Relaxed structures: P63/mmc Cr2AlC(0001) on Fm-3m LaN(100)

12 cells of Cr2AlC(0001) on 6 of LaN(100), with [11-20] along [01-3]; the film is strained by +4.1% and −2.8% in the plane and −0.6% along its normal. The learned potential PET-MAD placed the film on the substrate, for up to three pairs of terminations. DFT then relaxed up to 6 Å on each side of the interface, with the rest of the substrate held and the rest of the film rigid, and the same atoms of each slab alone.

The interface (24 Al, 24 C, 48 Cr, 54 La and 54 N atoms), relaxed in r2SCAN+rVV10:
204
Lattice="3.7406 7.4812 0 -7.4812 7.4812 0 0 0 48" pbc="T T F"
La -3.738 3.743 7.145
La 0.002 3.743 7.145
La -7.479 7.483 7.145
La -3.738 7.484 7.145
La 0.002 7.484 7.145
La -3.738 11.224 7.145
N -1.877 5.598 7.238
N 1.864 5.598 7.238
N -5.617 9.339 7.238
N -1.877 9.339 7.238
N 1.864 9.339 7.238
N -1.877 13.079 7.238
N -0.004 0.003 9.59
N -3.744 3.743 9.59
N -0.004 3.743 9.59
N -3.744 7.484 9.59
N -0.004 7.484 9.59
N -3.744 11.225 9.59
La -1.867 1.87 9.671
La -5.608 5.611 9.671
La -1.868 5.611 9.671
La 1.873 5.611 9.671
La -5.608 9.352 9.671
La -1.868 9.352 9.671
La 0 0 12.266
N -1.87 1.87 12.266
La -3.741 3.741 12.266
La 0 3.741 12.266
N -5.611 5.611 12.266
N -1.87 5.611 12.266
N 1.87 5.611 12.266
La -3.741 7.481 12.266
La 0 7.481 12.266
N -5.611 9.351 12.266
N -1.87 9.351 12.266
La -3.741 11.222 12.266
N 0 0 14.911
La -1.87 1.87 14.911
N -3.741 3.741 14.911
N 0 3.741 14.911
La -5.611 5.611 14.911
La -1.87 5.611 14.911
La 1.87 5.611 14.911
N -3.741 7.481 14.911
N 0 7.481 14.911
La -5.611 9.351 14.911
La -1.87 9.351 14.911
N -3.741 11.222 14.911
La 0 0 17.556
N -1.87 1.87 17.556
La -3.741 3.741 17.556
La 0 3.741 17.556
N -5.611 5.611 17.556
N -1.87 5.611 17.556
N 1.87 5.611 17.556
La -3.741 7.481 17.556
La 0 7.481 17.556
N -5.611 9.351 17.556
N -1.87 9.351 17.556
La -3.741 11.222 17.556
N 0 0 20.201
La -1.87 1.87 20.201
N -3.741 3.741 20.201
N 0 3.741 20.201
La -5.611 5.611 20.201
La -1.87 5.611 20.201
La 1.87 5.611 20.201
N -3.741 7.481 20.201
N 0 7.481 20.201
La -5.611 9.351 20.201
La -1.87 9.351 20.201
N -3.741 11.222 20.201
La 0 0 22.846
N -1.87 1.87 22.846
La -3.741 3.741 22.846
La 0 3.741 22.846
N -5.611 5.611 22.846
N -1.87 5.611 22.846
N 1.87 5.611 22.846
La -3.741 7.481 22.846
La 0 7.481 22.846
N -5.611 9.351 22.846
N -1.87 9.351 22.846
La -3.741 11.222 22.846
La -1.86 5.629 25.331
La -1.875 9.343 25.329
N -0.071 3.83 25.442
La -5.619 9.35 25.43
N -3.705 11.16 25.411
La -1.852 1.908 25.502
La 1.88 5.595 25.477
N -3.737 7.524 25.519
N 0.002 11.21 25.481
La -1.88 13.075 25.47
N 3.731 7.461 25.595
N -0.069 7.468 25.716
La -3.709 11.145 27.905
La -3.702 3.786 27.981
La 0.049 3.811 27.962
La -3.812 7.415 28.043
N -5.758 9.453 28.037
La -3.743 14.92 28.001
N -1.812 2.11 28.072
N 2.084 5.431 28.094
La 0.153 7.539 28.126
N -1.92 12.88 28.093
N -1.863 5.829 28.953
N -1.935 9.072 28.961
Cr -5.858 9.51 29.875
Cr -1.663 2.373 30.137
Cr 2.312 5.216 30.093
Cr -2.091 12.599 30.168
Cr -3.039 5.127 30.435
Cr -0.58 5.187 30.396
Cr -1.908 7.498 30.381
Cr 0.855 7.464 30.442
Cr 3.706 7.486 30.397
Cr -3.254 9.726 30.359
Cr -0.758 9.838 30.401
Cr -4.718 7.498 30.537
C -4.87 10.828 30.893
C -0.232 3.317 30.988
C -3.031 3.318 31.248
C -3.659 13.264 31.22
C -2.099 10.872 31.316
C -4.582 5.792 31.448
C 0.972 5.784 31.372
C 2.261 8.35 31.369
C -6.17 8.32 31.477
C -0.564 8.291 31.519
C -3.333 8.286 31.573
C -1.818 5.829 31.653
Cr 1.153 4.025 32.156
Cr -3.644 11.621 32.197
Cr -0.13 1.796 32.31
Cr -1.65 4.038 32.387
Cr -6.098 6.606 32.434
Cr 2.35 6.623 32.408
Cr 0.839 9.188 32.429
Cr -4.826 9.278 32.418
Cr -0.749 11.608 32.405
Cr -3.265 6.648 32.577
Cr -0.412 6.664 32.556
Cr -1.977 9.169 32.56
Al -4.94 12.453 34.449
Al 0.011 0.036 34.489
Al -1.512 2.501 34.51
Al 1.249 2.549 34.493
Al -0.227 4.943 34.485
Al -3.063 4.966 34.526
Al 0.985 7.501 34.524
Al -4.695 7.553 34.523
Al -0.576 10.019 34.53
Al -3.437 10.059 34.512
Al -2.155 12.476 34.49
Al -1.847 7.513 34.556
Cr -0.118 1.662 36.574
Cr -1.677 4.156 36.574
Cr 1.129 4.156 36.574
Cr -6.041 6.65 36.574
Cr -3.235 6.65 36.574
Cr -0.43 6.65 36.574
Cr 2.376 6.65 36.574
Cr -4.794 9.143 36.574
Cr -1.989 9.143 36.574
Cr 0.817 9.143 36.574
Cr -3.547 11.637 36.574
Cr -0.742 11.637 36.574
C -3.044 3.318 37.648
C -0.239 3.318 37.648
C -4.603 5.812 37.648
C -1.797 5.812 37.648
C 1.008 5.812 37.648
C -6.162 8.305 37.648
C -3.356 8.305 37.648
C -0.551 8.305 37.648
C 2.255 8.305 37.648
C -4.915 10.799 37.648
C -2.109 10.799 37.648
C -3.668 13.293 37.648
Cr -1.601 2.48 38.699
Cr 1.205 2.481 38.699
Cr -3.159 4.974 38.699
Cr -0.354 4.974 38.699
Cr 2.452 4.974 38.699
Cr -4.718 7.468 38.699
Cr -1.912 7.468 38.699
Cr 0.893 7.468 38.699
Cr 3.699 7.468 38.699
Cr -3.471 9.962 38.699
Cr -0.665 9.962 38.699
Cr -2.224 12.455 38.699
Al -0.157 1.65 40.854
Al -1.716 4.143 40.854
Al 1.09 4.143 40.854
Al -6.08 6.637 40.854
Al -3.274 6.637 40.854
Al -0.469 6.637 40.854
Al 2.337 6.637 40.854
Al -4.833 9.131 40.854
Al -2.027 9.131 40.854
Al 0.778 9.131 40.854
Al -3.586 11.624 40.854
Al -0.78 11.624 40.854

The strained slab of P63/mmc Cr2AlC(0001) alone (24 Al, 24 C and 48 Cr atoms), relaxed in r2SCAN+rVV10:
96
Lattice="3.7406 7.4812 0 -7.4812 7.4812 0 0 0 24" pbc="T T F"
Cr -1.557 2.473 6.778
Cr -3.116 4.967 6.778
Cr -0.31 4.966 6.778
Cr -4.674 7.46 6.779
Cr -1.869 7.46 6.778
Cr 0.937 7.46 6.778
Cr -6.233 9.954 6.778
Cr -3.427 9.954 6.778
Cr -0.622 9.954 6.778
Cr -4.986 12.448 6.778
Cr -2.18 12.448 6.778
Cr -3.739 14.941 6.778
C -3 3.309 7.774
C -0.194 3.309 7.774
C -4.559 5.803 7.774
C -1.753 5.803 7.773
C 1.052 5.803 7.773
C -6.117 8.297 7.774
C -3.312 8.297 7.774
C -0.506 8.297 7.774
C 2.299 8.297 7.774
C -4.87 10.791 7.774
C -2.065 10.791 7.773
C -3.623 13.284 7.774
Cr -0.089 1.648 8.855
Cr -1.648 4.142 8.855
Cr 1.158 4.142 8.855
Cr -6.012 6.636 8.855
Cr -3.207 6.636 8.855
Cr -0.401 6.636 8.855
Cr 2.404 6.636 8.855
Cr -4.765 9.13 8.855
Cr -1.96 9.13 8.855
Cr 0.846 9.13 8.855
Cr -3.518 11.623 8.855
Cr -0.713 11.623 8.855
Al -1.499 2.506 10.932
Al -3.058 5 10.933
Al -0.252 5 10.932
Al -7.422 7.494 10.933
Al -4.616 7.494 10.933
Al -1.811 7.494 10.932
Al 0.995 7.494 10.932
Al -6.175 9.987 10.933
Al -3.369 9.988 10.933
Al -0.564 9.987 10.933
Al -4.928 12.481 10.932
Al -2.122 12.481 10.933
Cr -0.088 1.653 13
Cr -1.646 4.146 13
Cr 1.159 4.146 13
Cr -6.01 6.64 13
Cr -3.205 6.64 13
Cr -0.399 6.64 13
Cr 2.406 6.64 13
Cr -4.763 9.134 13
Cr -1.958 9.134 13
Cr 0.848 9.134 13
Cr -3.517 11.628 13
Cr -0.711 11.628 13
C -3.014 3.308 14.074
C -0.208 3.308 14.074
C -4.572 5.802 14.074
C -1.767 5.802 14.074
C 1.039 5.802 14.074
C -6.131 8.296 14.074
C -3.325 8.296 14.074
C -0.52 8.296 14.074
C 2.285 8.296 14.074
C -4.884 10.789 14.074
C -2.079 10.789 14.074
C -3.637 13.283 14.074
Cr -1.57 2.471 15.124
Cr 1.236 2.471 15.124
Cr -3.128 4.965 15.124
Cr -0.323 4.965 15.124
Cr 2.482 4.965 15.124
Cr -4.687 7.458 15.124
Cr -1.882 7.458 15.124
Cr 0.924 7.458 15.124
Cr 3.729 7.458 15.124
Cr -3.44 9.952 15.124
Cr -0.635 9.952 15.124
Cr -2.193 12.446 15.124
Al -0.126 1.64 17.28
Al -1.685 4.133 17.28
Al 1.12 4.134 17.28
Al -6.049 6.627 17.28
Al -3.244 6.627 17.28
Al -0.438 6.627 17.28
Al 2.367 6.627 17.28
Al -4.802 9.121 17.28
Al -1.997 9.121 17.28
Al 0.809 9.121 17.28
Al -3.555 11.615 17.28
Al -0.75 11.615 17.28

The interface (24 Al, 24 C, 48 Cr, 54 La and 54 N atoms), relaxed in r2SCAN+rVV10:
204
Lattice="3.7406 7.4812 0 -7.4812 7.4812 0 0 0 48" pbc="T T F"
La -3.738 3.743 6.781
La 0.002 3.743 6.781
La -7.479 7.483 6.781
La -3.738 7.484 6.781
La 0.002 7.484 6.781
La -3.738 11.224 6.781
N -1.877 5.598 6.874
N 1.864 5.598 6.874
N -5.617 9.339 6.874
N -1.877 9.339 6.874
N 1.864 9.339 6.874
N -1.877 13.079 6.874
N -0.004 0.003 9.226
N -3.744 3.743 9.226
N -0.004 3.743 9.226
N -3.744 7.484 9.226
N -0.004 7.484 9.226
N -3.744 11.225 9.226
La -1.867 1.87 9.307
La -5.608 5.611 9.307
La -1.868 5.611 9.307
La 1.873 5.611 9.307
La -5.608 9.352 9.307
La -1.868 9.352 9.307
La 0 0 11.902
N -1.87 1.87 11.902
La -3.741 3.741 11.902
La 0 3.741 11.902
N -5.611 5.611 11.902
N -1.87 5.611 11.902
N 1.87 5.611 11.902
La -3.741 7.481 11.902
La 0 7.481 11.902
N -5.611 9.351 11.902
N -1.87 9.351 11.902
La -3.741 11.222 11.902
N 0 0 14.547
La -1.87 1.87 14.547
N -3.741 3.741 14.547
N 0 3.741 14.547
La -5.611 5.611 14.547
La -1.87 5.611 14.547
La 1.87 5.611 14.547
N -3.741 7.481 14.547
N 0 7.481 14.547
La -5.611 9.351 14.547
La -1.87 9.351 14.547
N -3.741 11.222 14.547
La 0 0 17.192
N -1.87 1.87 17.192
La -3.741 3.741 17.192
La 0 3.741 17.192
N -5.611 5.611 17.192
N -1.87 5.611 17.192
N 1.87 5.611 17.192
La -3.741 7.481 17.192
La 0 7.481 17.192
N -5.611 9.351 17.192
N -1.87 9.351 17.192
La -3.741 11.222 17.192
N 0 0 19.837
La -1.87 1.87 19.837
N -3.741 3.741 19.837
N 0 3.741 19.837
La -5.611 5.611 19.837
La -1.87 5.611 19.837
La 1.87 5.611 19.837
N -3.741 7.481 19.837
N 0 7.481 19.837
La -5.611 9.351 19.837
La -1.87 9.351 19.837
N -3.741 11.222 19.837
La 0 0 22.482
N -1.87 1.87 22.482
La -3.741 3.741 22.482
La 0 3.741 22.482
N -5.611 5.611 22.482
N -1.87 5.611 22.482
N 1.87 5.611 22.482
La -3.741 7.481 22.482
La 0 7.481 22.482
N -5.611 9.351 22.482
N -1.87 9.351 22.482
La -3.741 11.222 22.482
La -1.873 5.601 25.111
N -3.73 7.479 25.134
La -1.874 9.349 25.093
La 1.854 9.326 25.117
La -5.604 9.372 25.112
N -0.027 11.225 25.128
La -1.874 13.091 25.11
N 0.052 3.771 25.171
La 1.862 5.613 25.173
N 3.669 7.439 25.156
N 0.035 7.454 25.186
N -3.775 11.231 25.213
N -1.925 2.031 27.487
N -1.818 5.65 27.484
N -5.623 9.211 27.471
N -1.868 9.364 27.475
N -1.952 13.124 27.492
La -3.719 3.736 27.715
La -0.093 3.688 27.737
La -7.385 7.501 27.726
La -3.772 7.471 27.706
La -0.123 7.519 27.734
La -3.661 11.158 27.73
N 1.859 5.604 27.964
Al 1.805 5.597 29.838
Al -2.136 3.134 30.895
Al 0.731 3.18 30.942
Al -3.697 5.628 30.942
Al -0.849 5.611 30.867
Al -1.177 10.63 30.94
Al -2.842 13.116 30.907
Al 0.388 7.981 31
Al 3.178 7.995 30.975
Al -5.23 8.108 30.955
Al -2.482 8.091 30.957
Al -4.017 10.612 30.967
Cr -0.705 2.266 32.966
Cr -2.266 4.77 32.979
Cr 0.538 4.776 33.004
Cr -6.635 7.246 33.022
Cr -1.022 7.242 33.007
Cr -3.823 7.257 33.043
Cr 1.786 7.266 33.029
Cr -5.38 9.747 32.985
Cr -2.57 9.739 32.988
Cr 0.231 9.746 32.982
Cr -4.122 12.232 33.01
Cr -1.331 12.255 32.989
C -3.62 3.927 34.039
C -0.813 3.929 34.026
C -6.742 8.914 34.047
C 1.679 8.913 34.041
C -5.496 11.407 34.044
C -2.688 11.407 34.042
C -5.183 6.418 34.073
C -2.379 6.416 34.07
C 0.424 6.426 34.066
C -3.933 8.916 34.064
C -1.125 8.911 34.05
C -4.248 13.899 34.061
Cr -2.168 3.092 35.094
Cr 0.628 3.092 35.1
Cr -3.73 5.575 35.121
Cr -0.928 5.582 35.115
Cr 1.881 5.583 35.114
Cr -5.291 8.084 35.13
Cr -2.483 8.086 35.129
Cr 0.319 8.085 35.12
Cr 3.13 8.088 35.122
Cr -4.044 10.574 35.11
Cr -1.236 10.575 35.103
Cr -2.798 13.063 35.122
Al -0.76 2.24 37.182
Al -2.318 4.733 37.182
Al 0.487 4.733 37.182
Al -6.682 7.227 37.182
Al -3.877 7.227 37.182
Al -1.071 7.227 37.182
Al 1.734 7.227 37.182
Al -5.435 9.721 37.182
Al -2.63 9.721 37.182
Al 0.175 9.721 37.182
Al -4.189 12.214 37.182
Al -1.383 12.214 37.182
Cr -2.191 3.086 39.28
Cr 0.614 3.086 39.28
Cr -3.75 5.58 39.28
Cr -0.944 5.58 39.28
Cr 1.861 5.58 39.28
Cr -5.308 8.074 39.28
Cr -2.503 8.074 39.28
Cr 0.303 8.074 39.28
Cr 3.108 8.074 39.28
Cr -4.061 10.568 39.28
Cr -1.256 10.568 39.28
Cr -2.815 13.061 39.28
C -3.635 3.923 40.368
C -0.83 3.923 40.368
C -5.194 6.417 40.368
C -2.388 6.417 40.368
C 0.417 6.417 40.368
C -6.752 8.911 40.368
C -3.947 8.911 40.368
C -1.141 8.911 40.368
C 1.664 8.911 40.368
C -5.505 11.404 40.368
C -2.7 11.404 40.368
C -4.259 13.898 40.368
Cr -0.709 2.267 41.369
Cr -2.268 4.761 41.369
Cr 0.538 4.761 41.369
Cr -6.632 7.255 41.369
Cr -3.826 7.255 41.369
Cr -1.021 7.255 41.369
Cr 1.784 7.255 41.369
Cr -5.385 9.748 41.369
Cr -2.58 9.748 41.369
Cr 0.226 9.748 41.369
Cr -4.138 12.242 41.369
Cr -1.333 12.242 41.369

The strained slab of P63/mmc Cr2AlC(0001) alone (24 Al, 24 C and 48 Cr atoms), relaxed in r2SCAN+rVV10:
96
Lattice="3.7406 7.4812 0 -7.4812 7.4812 0 0 0 24" pbc="T T F"
Al -0.592 0.615 6.844
Al -2.15 3.108 6.844
Al 0.655 3.108 6.844
Al -3.709 5.602 6.844
Al -0.903 5.602 6.844
Al 1.902 5.602 6.844
Al -5.267 8.096 6.843
Al -2.462 8.096 6.844
Al 0.344 8.096 6.844
Al -4.021 10.59 6.844
Al -1.215 10.589 6.844
Al -2.773 13.083 6.844
Cr -0.711 2.264 8.911
Cr -2.27 4.758 8.911
Cr 0.536 4.758 8.911
Cr -6.634 7.252 8.91
Cr -3.828 7.252 8.91
Cr -1.023 7.252 8.911
Cr 1.783 7.252 8.911
Cr -5.387 9.745 8.91
Cr -2.582 9.745 8.91
Cr 0.224 9.745 8.911
Cr -4.14 12.239 8.911
Cr -1.335 12.239 8.911
C -3.629 3.922 9.97
C -0.824 3.922 9.97
C -5.188 6.416 9.97
C -2.382 6.416 9.97
C 0.423 6.416 9.97
C -6.746 8.909 9.97
C -3.941 8.909 9.97
C -1.135 8.91 9.97
C 1.67 8.91 9.97
C -5.499 11.403 9.97
C -2.694 11.403 9.97
C -4.252 13.897 9.97
Cr -2.179 3.088 11.031
Cr 0.626 3.088 11.031
Cr -3.738 5.582 11.031
Cr -0.933 5.582 11.032
Cr 1.873 5.582 11.031
Cr -5.297 8.076 11.031
Cr -2.491 8.076 11.031
Cr 0.314 8.076 11.031
Cr 3.12 8.076 11.031
Cr -4.05 10.569 11.031
Cr -1.244 10.569 11.031
Cr -2.803 13.063 11.031
Al -0.766 2.236 13.098
Al -2.324 4.729 13.098
Al 0.481 4.729 13.098
Al -6.688 7.223 13.098
Al -3.883 7.223 13.098
Al -1.077 7.223 13.098
Al 1.728 7.223 13.098
Al -5.441 9.717 13.098
Al -2.636 9.717 13.098
Al 0.17 9.717 13.098
Al -4.194 12.21 13.098
Al -1.389 12.21 13.098
Cr -2.197 3.082 15.195
Cr 0.608 3.082 15.195
Cr -3.756 5.576 15.195
Cr -0.95 5.576 15.195
Cr 1.855 5.576 15.195
Cr -5.314 8.07 15.195
Cr -2.509 8.07 15.195
Cr 0.297 8.07 15.195
Cr 3.102 8.07 15.195
Cr -4.067 10.563 15.195
Cr -1.262 10.563 15.195
Cr -2.82 13.057 15.195
C -3.641 3.919 16.284
C -0.836 3.919 16.284
C -5.2 6.413 16.284
C -2.394 6.413 16.284
C 0.411 6.413 16.284
C -6.758 8.906 16.284
C -3.953 8.906 16.284
C -1.147 8.906 16.284
C 1.658 8.906 16.284
C -5.511 11.4 16.284
C -2.706 11.4 16.284
C -4.264 13.894 16.284
Cr -0.715 2.263 17.284
Cr -2.274 4.757 17.284
Cr 0.532 4.757 17.284
Cr -6.638 7.251 17.284
Cr -3.832 7.251 17.284
Cr -1.027 7.251 17.284
Cr 1.779 7.251 17.284
Cr -5.391 9.744 17.284
Cr -2.585 9.744 17.284
Cr 0.22 9.744 17.284
Cr -4.144 12.238 17.284
Cr -1.339 12.238 17.284
